Relaxed surfaces of NbCr7Ca8O32 (I222)

Miller indices refer to the conventional cell with roughly a = 10.3 Å, b = 20.5 Å, c = 6.3 Å. A slab's termination, or an adsorbate's site, needn't be the most stable one. Unless it was free, the lattice is the bulk crystal's, which may come from another functional.

A (120) slab (16 Ca, 14 Cr, 2 Nb and 64 O atoms, net moment 2 μB), relaxed in r2SCAN+U:
96
Lattice="6.3266 0 0 0 29.0112 0 0 0 21.4967" pbc="T T F"
O 4.857 14.434 7.468
O 5.704 3.628 7.58
O 5.865 10.768 7.639
O 5.806 18.217 7.642
O 5.342 7.296 7.666
O 5.339 21.761 7.661
O 5.743 25.386 7.674
O 5.312 28.988 7.664
O 3.619 2.333 8.732
O 3.636 4.948 8.734
O 1.032 1.295 8.83
Cr 4.641 3.634 8.785
O 1.041 5.95 8.839
O 3.715 9.642 8.839
O 3.939 12.271 8.758
O 1.136 13.116 8.835
O 1.086 15.884 8.765
O 3.837 16.795 8.796
O 3.692 19.416 8.841
Cr 0.048 7.265 8.896
O 1.103 8.543 8.867
Cr 4.823 10.876 8.855
Nb 6.251 14.483 8.851
Cr 4.772 18.156 8.868
O 1.074 20.481 8.855
Cr 0.039 21.772 8.895
O 1.053 23.08 8.852
O 3.699 24.088 8.874
Cr 4.72 25.392 8.909
O 3.695 26.692 8.862
O 1.047 27.708 8.868
Cr 0.017 29.005 8.893
Ca 3.204 0.009 9.028
Ca 1.463 3.622 8.972
Ca 3.238 7.27 9.033
Ca 1.603 10.858 9.027
Ca 1.567 18.155 9.025
Ca 3.224 21.763 9.039
Ca 3.079 14.529 9.131
Ca 1.538 25.395 9.052
O 5.577 3.627 10.148
O 5.363 0.026 10.232
O 5.39 7.258 10.234
O 5.777 10.857 10.209
O 5.741 18.165 10.213
O 5.372 21.764 10.226
O 5.714 25.4 10.241
O 5.192 14.521 10.332
O 2.032 3.639 11.162
O 2.612 7.293 11.281
O 2.231 10.901 11.259
O 2.414 14.549 11.349
O 2.193 18.121 11.26
O 2.547 21.776 11.265
O 2.21 25.409 11.282
O 2.586 28.99 11.277
Ca 6.249 3.634 12.362
Ca 4.765 7.296 12.466
Ca 0.077 10.889 12.458
Ca 4.626 14.536 12.523
Ca 0.036 18.146 12.46
Ca 4.7 21.771 12.454
Ca 0.061 25.403 12.468
Ca 4.735 28.999 12.463
Nb 3.096 3.658 12.64
Cr 1.653 7.283 12.633
O 0.553 8.525 12.646
O 4.265 9.612 12.63
Cr 3.214 10.894 12.598
Cr 3.176 18.161 12.599
O 4.206 19.459 12.616
O 0.528 20.474 12.633
Cr 1.555 21.772 12.598
O 0.536 23.077 12.645
O 4.216 24.083 12.646
Cr 3.203 25.39 12.613
O 0.527 27.752 12.643
Cr 1.617 29.003 12.622
O 0.697 1.362 12.701
O 4.265 2.262 12.709
O 4.295 5.032 12.676
O 0.753 5.899 12.73
O 4.21 12.206 12.653
Cr 1.478 14.527 12.713
O 4.193 16.862 12.67
O 4.24 26.679 12.663
O 0.477 13.21 12.751
O 0.453 15.825 12.779
O 2.18 10.867 13.826
O 2.146 18.185 13.829
O 2.578 21.763 13.833
O 2.177 25.391 13.848
O 2.65 28.921 13.848
O 2.693 7.386 13.851
O 2.542 14.523 13.918
O 1.71 3.681 14.032

A (120) slab with H added as an adsorbate (16 Ca, 14 Cr, 1 H, 2 Nb and 64 O atoms, net moment 1 μB), relaxed in r2SCAN+U with the first 40 atoms held:
97
Lattice="6.3266 0 0 0 29.0112 0 0 0 21.4967" pbc="T T F"
O 5.714 3.632 6.287
O 4.86 14.346 6.26
O 5.373 7.31 6.406
O 5.918 10.779 6.408
O 5.765 18.19 6.431
O 5.317 21.742 6.413
O 5.723 25.384 6.4
O 5.3 28.964 6.381
O 3.616 2.329 7.412
O 1.021 1.283 7.533
Cr 4.648 3.623 7.489
O 3.655 4.945 7.456
O 4.018 12.295 7.543
O 1.061 15.855 7.521
O 1.063 5.94 7.563
Cr 0.083 7.261 7.631
O 1.147 8.532 7.609
O 3.751 9.658 7.582
Cr 4.873 10.879 7.621
Nb 6.255 14.435 7.643
O 3.778 16.807 7.608
O 3.676 19.421 7.633
O 1.047 20.464 7.617
Cr 0.017 21.76 7.646
O 1.036 23.064 7.591
O 3.678 24.081 7.593
Cr 4.699 25.384 7.634
O 3.674 26.684 7.591
O 1.025 27.697 7.607
Cr 0 28.997 7.613
Ca 3.188 0.001 7.748
Ca 1.472 3.604 7.679
O 1.17 13.091 7.662
Cr 4.74 18.15 7.665
Ca 3.275 7.264 7.77
Ca 1.639 10.846 7.799
Ca 1.542 18.136 7.806
Ca 3.201 21.757 7.792
Ca 1.517 25.38 7.779
Ca 3.083 14.538 7.922
O 5.336 0.023 8.946
O 5.582 3.596 8.854
O 5.422 7.253 8.967
O 5.815 10.828 8.98
O 5.722 18.156 9.002
O 5.352 21.769 8.979
O 5.691 25.386 8.968
O 5.193 14.52 9.12
O 2.035 3.629 9.896
O 2.645 7.319 10.002
O 2.262 10.904 10.03
O 2.176 18.111 10.046
O 2.528 21.77 10.02
O 2.189 25.387 10.013
O 2.56 28.964 9.994
O 2.418 14.562 10.14
Ca 6.276 3.651 11.061
Ca 4.79 7.281 11.204
Ca 0.103 10.889 11.232
Ca 0.023 18.137 11.244
Ca 4.682 21.763 11.205
Ca 0.036 25.381 11.195
Ca 4.718 28.997 11.172
O 0.59 1.306 11.331
Cr 1.66 7.281 11.338
Ca 4.635 14.532 11.314
Cr 3.179 25.384 11.346
Cr 1.572 28.997 11.325
O 4.299 2.26 11.382
Nb 3.13 3.642 11.358
O 4.322 5.022 11.407
O 0.724 5.923 11.365
O 0.583 8.543 11.389
O 4.288 9.604 11.401
Cr 3.239 10.886 11.373
O 4.234 12.2 11.438
Cr 3.163 18.158 11.381
O 4.191 19.457 11.389
O 0.514 20.467 11.396
Cr 1.537 21.768 11.353
O 0.512 23.069 11.395
O 4.2 24.083 11.387
O 4.207 26.682 11.394
O 0.528 27.711 11.395
O 0.492 13.209 11.54
Cr 1.487 14.529 11.507
O 4.182 16.86 11.46
O 0.453 15.822 11.582
O 2.588 0.032 12.576
O 2.681 7.308 12.576
O 2.202 10.853 12.598
O 2.136 18.191 12.614
O 2.561 21.77 12.587
O 2.152 25.382 12.58
O 2.552 14.519 12.709
O 1.787 3.521 12.797
H 1.766 2.697 13.301

A (120) slab with H added as an adsorbate (16 Ca, 14 Cr, 1 H, 2 Nb and 64 O atoms, net moment 1 μB), relaxed in r2SCAN+U with the first 40 atoms held:
97
Lattice="6.3266 0 0 0 29.0112 0 0 0 21.4967" pbc="T T F"
O 5.714 3.632 6.287
O 4.86 14.346 6.26
O 5.373 7.31 6.406
O 5.918 10.779 6.408
O 5.765 18.19 6.431
O 5.317 21.742 6.413
O 5.723 25.384 6.4
O 5.3 28.964 6.381
O 3.616 2.329 7.412
O 1.021 1.283 7.533
Cr 4.648 3.623 7.489
O 3.655 4.945 7.456
O 4.018 12.295 7.543
O 1.061 15.855 7.521
O 1.063 5.94 7.563
Cr 0.083 7.261 7.631
O 1.147 8.532 7.609
O 3.751 9.658 7.582
Cr 4.873 10.879 7.621
Nb 6.255 14.435 7.643
O 3.778 16.807 7.608
O 3.676 19.421 7.633
O 1.047 20.464 7.617
Cr 0.017 21.76 7.646
O 1.036 23.064 7.591
O 3.678 24.081 7.593
Cr 4.699 25.384 7.634
O 3.674 26.684 7.591
O 1.025 27.697 7.607
Cr 0 28.997 7.613
Ca 3.188 0.001 7.748
Ca 1.472 3.604 7.679
O 1.17 13.091 7.662
Cr 4.74 18.15 7.665
Ca 3.275 7.264 7.77
Ca 1.639 10.846 7.799
Ca 1.542 18.136 7.806
Ca 3.201 21.757 7.792
Ca 1.517 25.38 7.779
Ca 3.083 14.538 7.922
O 5.336 0.022 8.941
O 5.549 3.626 8.882
O 5.416 7.256 8.965
O 5.817 10.825 8.981
O 5.722 18.152 9.002
O 5.352 21.764 8.978
O 5.69 25.378 8.966
O 5.195 14.515 9.121
O 2.021 3.626 9.873
O 2.689 7.28 10.012
O 2.278 10.911 10.032
O 2.176 18.089 10.046
O 2.53 21.735 10.02
O 2.189 25.331 10.009
O 2.581 28.888 9.971
O 2.423 14.557 10.142
Ca 0.005 3.472 11.129
Ca 4.841 7.387 11.155
Ca 0.117 10.916 11.229
Ca 0.021 18.132 11.244
Ca 4.688 21.744 11.207
Ca 0.029 25.332 11.196
Ca 4.718 28.955 11.182
O 0.58 1.199 11.277
O 0.694 5.965 11.341
Cr 1.678 7.276 11.336
Ca 4.645 14.549 11.316
Cr 3.176 25.332 11.345
O 0.526 27.617 11.35
Cr 1.575 28.899 11.291
O 4.31 2.214 11.394
Nb 3.07 3.563 11.373
O 0.637 8.572 11.371
O 4.313 9.628 11.416
Cr 3.25 10.905 11.377
O 4.235 12.22 11.435
Cr 3.162 18.141 11.381
O 4.186 19.439 11.387
O 0.513 20.431 11.393
Cr 1.542 21.73 11.354
O 0.519 23.028 11.402
O 4.206 24.034 11.386
O 4.198 26.63 11.393
O 0.496 13.208 11.545
Cr 1.495 14.527 11.51
O 4.189 16.847 11.462
O 0.463 15.819 11.585
O 4.357 5.082 11.819
O 2.576 28.927 12.543
O 1.835 3.427 12.623
O 2.694 7.267 12.588
O 2.214 10.875 12.602
O 2.138 18.171 12.615
O 2.565 21.726 12.59
O 2.152 25.328 12.579
H 4.164 5.332 12.735
O 2.56 14.516 12.712

A (120) slab with H added as an adsorbate (16 Ca, 14 Cr, 1 H, 2 Nb and 64 O atoms, net moment 1 μB), relaxed in r2SCAN+U with the first 40 atoms held:
97
Lattice="6.3266 0 0 0 29.0112 0 0 0 21.4967" pbc="T T F"
O 5.714 3.632 6.287
O 4.86 14.346 6.26
O 5.373 7.31 6.406
O 5.918 10.779 6.408
O 5.765 18.19 6.431
O 5.317 21.742 6.413
O 5.723 25.384 6.4
O 5.3 28.964 6.381
O 3.616 2.329 7.412
O 1.021 1.283 7.533
Cr 4.648 3.623 7.489
O 3.655 4.945 7.456
O 4.018 12.295 7.543
O 1.061 15.855 7.521
O 1.063 5.94 7.563
Cr 0.083 7.261 7.631
O 1.147 8.532 7.609
O 3.751 9.658 7.582
Cr 4.873 10.879 7.621
Nb 6.255 14.435 7.643
O 3.778 16.807 7.608
O 3.676 19.421 7.633
O 1.047 20.464 7.617
Cr 0.017 21.76 7.646
O 1.036 23.064 7.591
O 3.678 24.081 7.593
Cr 4.699 25.384 7.634
O 3.674 26.684 7.591
O 1.025 27.697 7.607
Cr 0 28.997 7.613
Ca 3.188 0.001 7.748
Ca 1.472 3.604 7.679
O 1.17 13.091 7.662
Cr 4.74 18.15 7.665
Ca 3.275 7.264 7.77
Ca 1.639 10.846 7.799
Ca 1.542 18.136 7.806
Ca 3.201 21.757 7.792
Ca 1.517 25.38 7.779
Ca 3.083 14.538 7.922
O 5.336 0.025 8.945
O 5.583 3.594 8.853
O 5.422 7.254 8.966
O 5.815 10.828 8.98
O 5.722 18.156 9.002
O 5.352 21.769 8.978
O 5.69 25.386 8.968
O 5.193 14.52 9.12
O 2.036 3.636 9.902
O 2.643 7.321 10
O 2.262 10.907 10.03
O 2.176 18.113 10.046
O 2.527 21.772 10.02
O 2.189 25.387 10.012
O 2.561 28.968 9.992
O 2.418 14.564 10.14
Ca 6.271 3.651 11.061
Ca 4.786 7.285 11.2
Ca 0.102 10.891 11.231
Ca 0.023 18.14 11.243
Ca 4.682 21.766 11.205
Ca 0.036 25.384 11.195
Ca 4.719 28.997 11.17
O 0.593 1.308 11.334
Cr 1.655 7.283 11.334
Ca 4.635 14.535 11.313
Cr 3.179 25.386 11.345
Cr 1.574 28.998 11.323
O 4.296 2.263 11.394
Nb 3.127 3.644 11.364
O 4.321 5.022 11.407
O 0.713 5.93 11.355
O 0.582 8.548 11.388
O 4.285 9.607 11.403
Cr 3.238 10.89 11.374
O 4.234 12.203 11.438
Cr 3.163 18.161 11.381
O 4.191 19.46 11.388
O 0.514 20.47 11.396
Cr 1.537 21.77 11.353
O 0.513 23.072 11.395
O 4.199 24.085 11.39
O 4.207 26.684 11.389
O 0.528 27.713 11.39
O 0.492 13.212 11.54
Cr 1.486 14.532 11.506
O 4.181 16.863 11.46
O 0.453 15.825 11.581
O 2.591 0.024 12.572
O 2.675 7.301 12.574
O 2.2 10.858 12.599
O 2.136 18.194 12.613
O 2.561 21.771 12.587
O 2.153 25.391 12.579
O 2.552 14.522 12.709
O 1.774 3.552 12.793
H 1.759 2.783 13.373

A (120) slab (16 Ca, 14 Cr, 2 Nb and 64 O atoms, net moment 2 μB), relaxed in r2SCAN+U with the first 40 atoms held:
96
Lattice="6.3266 0 0 0 29.0112 0 0 0 21.4967" pbc="T T F"
O 5.714 3.632 6.287
O 4.86 14.346 6.26
O 5.373 7.31 6.406
O 5.918 10.779 6.408
O 5.765 18.19 6.431
O 5.317 21.742 6.413
O 5.723 25.384 6.4
O 5.3 28.964 6.381
O 3.616 2.329 7.412
O 1.021 1.283 7.533
Cr 4.648 3.623 7.489
O 3.655 4.945 7.456
O 4.018 12.295 7.543
O 1.061 15.855 7.521
O 1.063 5.94 7.563
Cr 0.083 7.261 7.631
O 1.147 8.532 7.609
O 3.751 9.658 7.582
Cr 4.873 10.879 7.621
Nb 6.255 14.435 7.643
O 3.778 16.807 7.608
O 3.676 19.421 7.633
O 1.047 20.464 7.617
Cr 0.017 21.76 7.646
O 1.036 23.064 7.591
O 3.678 24.081 7.593
Cr 4.699 25.384 7.634
O 3.674 26.684 7.591
O 1.025 27.697 7.607
Cr 0 28.997 7.613
Ca 3.188 0.001 7.748
Ca 1.472 3.604 7.679
O 1.17 13.091 7.662
Cr 4.74 18.15 7.665
Ca 3.275 7.264 7.77
Ca 1.639 10.846 7.799
Ca 1.542 18.136 7.806
Ca 3.201 21.757 7.792
Ca 1.517 25.38 7.779
Ca 3.083 14.538 7.922
O 5.338 0.036 8.948
O 5.579 3.589 8.855
O 5.428 7.254 8.971
O 5.816 10.827 8.981
O 5.721 18.155 9.002
O 5.352 21.769 8.978
O 5.69 25.384 8.967
O 5.193 14.519 9.12
O 2.028 3.64 9.872
O 2.557 0.001 9.991
O 2.654 7.331 10.02
O 2.265 10.9 10.029
O 2.175 18.121 10.045
O 2.527 21.783 10.019
O 2.188 25.399 10.006
O 2.418 14.568 10.139
Ca 6.245 3.619 11.071
Ca 4.706 0.019 11.188
Ca 4.802 7.313 11.202
Ca 0.114 10.893 11.231
Ca 0.024 18.156 11.245
Ca 4.68 21.787 11.206
Ca 0.037 25.411 11.194
Cr 1.578 0.006 11.329
Nb 3.09 3.72 11.349
O 4.331 5.066 11.336
Ca 4.634 14.553 11.314
Cr 3.18 25.407 11.338
O 0.619 1.352 11.389
Cr 1.71 7.277 11.379
O 0.587 8.497 11.419
O 4.314 9.625 11.392
Cr 3.248 10.895 11.368
O 4.225 12.217 11.433
Cr 3.163 18.172 11.38
O 4.188 19.472 11.385
O 0.511 20.485 11.397
Cr 1.535 21.785 11.351
O 0.514 23.088 11.39
O 4.198 24.103 11.393
O 4.211 26.702 11.368
O 0.512 27.749 11.361
O 4.224 2.301 11.467
O 0.857 5.858 11.453
O 0.494 13.212 11.539
Cr 1.486 14.535 11.505
O 4.184 16.875 11.462
O 0.453 15.828 11.578
O 2.753 7.375 12.593
O 2.211 10.846 12.594
O 2.136 18.205 12.612
O 2.56 21.788 12.586
O 2.154 25.425 12.572
O 2.604 28.976 12.562
O 1.697 3.802 12.734
O 2.551 14.529 12.707
